Relaxed structures from a DFT study of the reaction BH3* → BH2* + H* on Mo(110) precovered with 10.7 O per nm²

They can include metastable forms and reference structures, such as a clean host or a free molecule. Learned potentials proposed many of the starting structures, and made any amorphous part.

A slab (Mo64O12), relaxed in rev-vdW-DF2 with the first 32 atoms held:
76
Lattice="10.9074 0 0 -3.6358 10.2836 0 0 0 22.5" pbc="T T F"
Mo 0 0 6
Mo 2.727 0 6
Mo 5.454 0 6
Mo 8.181 0 6
Mo -0.909 2.571 6
Mo 1.818 2.571 6
Mo 4.545 2.571 6
Mo 7.272 2.571 6
Mo -1.818 5.142 6
Mo 0.909 5.142 6
Mo 3.636 5.142 6
Mo 6.363 5.142 6
Mo -2.727 7.713 6
Mo 0 7.713 6
Mo 2.727 7.713 6
Mo 5.454 7.713 6
Mo 0.909 1.285 8.226
Mo 3.636 1.285 8.226
Mo 6.363 1.285 8.226
Mo 9.089 1.285 8.226
Mo 0 3.856 8.226
Mo 2.727 3.856 8.226
Mo 5.454 3.856 8.226
Mo 8.181 3.856 8.226
Mo -0.909 6.427 8.226
Mo 1.818 6.427 8.226
Mo 4.545 6.427 8.226
Mo 7.272 6.427 8.226
Mo -1.818 8.998 8.226
Mo 0.909 8.998 8.226
Mo 3.636 8.998 8.226
Mo 6.363 8.998 8.226
Mo 4.5 2.573 10.425
Mo 4.561 10.266 10.435
Mo 2.748 0.017 10.472
Mo 5.474 0.006 10.459
Mo 1.77 2.562 10.451
Mo 7.226 2.57 10.518
Mo 9.96 2.573 10.488
Mo -1.77 5.109 10.501
Mo 0.962 5.126 10.455
Mo 3.676 5.119 10.46
Mo 6.404 5.124 10.478
Mo -2.647 7.719 10.465
Mo 0.083 7.72 10.459
Mo 2.81 7.702 10.467
Mo 5.528 7.708 10.474
Mo -3.622 10.281 10.484
Mo 6.231 1.243 12.588
Mo 0.852 1.205 12.675
Mo 3.562 1.186 12.652
Mo 9.007 1.171 12.666
Mo 2.362 3.752 12.679
Mo 5.118 3.758 12.687
Mo -0.482 6.412 12.672
Mo 2.261 6.404 12.692
Mo 4.942 6.438 12.688
Mo 7.678 6.466 12.666
Mo -1.676 8.921 12.725
Mo 1.044 8.9 12.664
Mo 6.493 8.944 12.745
Mo 3.741 8.974 12.728
Mo -0.351 3.747 12.821
Mo 7.774 3.843 12.865
O 0.95 5.049 13.676
O 3.663 5.039 13.662
O 6.371 5.083 13.695
O -1.838 5.314 13.736
O 2.241 0.32 13.879
O 10.388 0.349 13.885
O 7.495 0.39 13.868
O 9.144 2.79 13.863
O -0.308 8.024 13.899
O 2.355 8.024 13.904
O 5.096 8.021 13.922
O 7.845 8.027 13.945
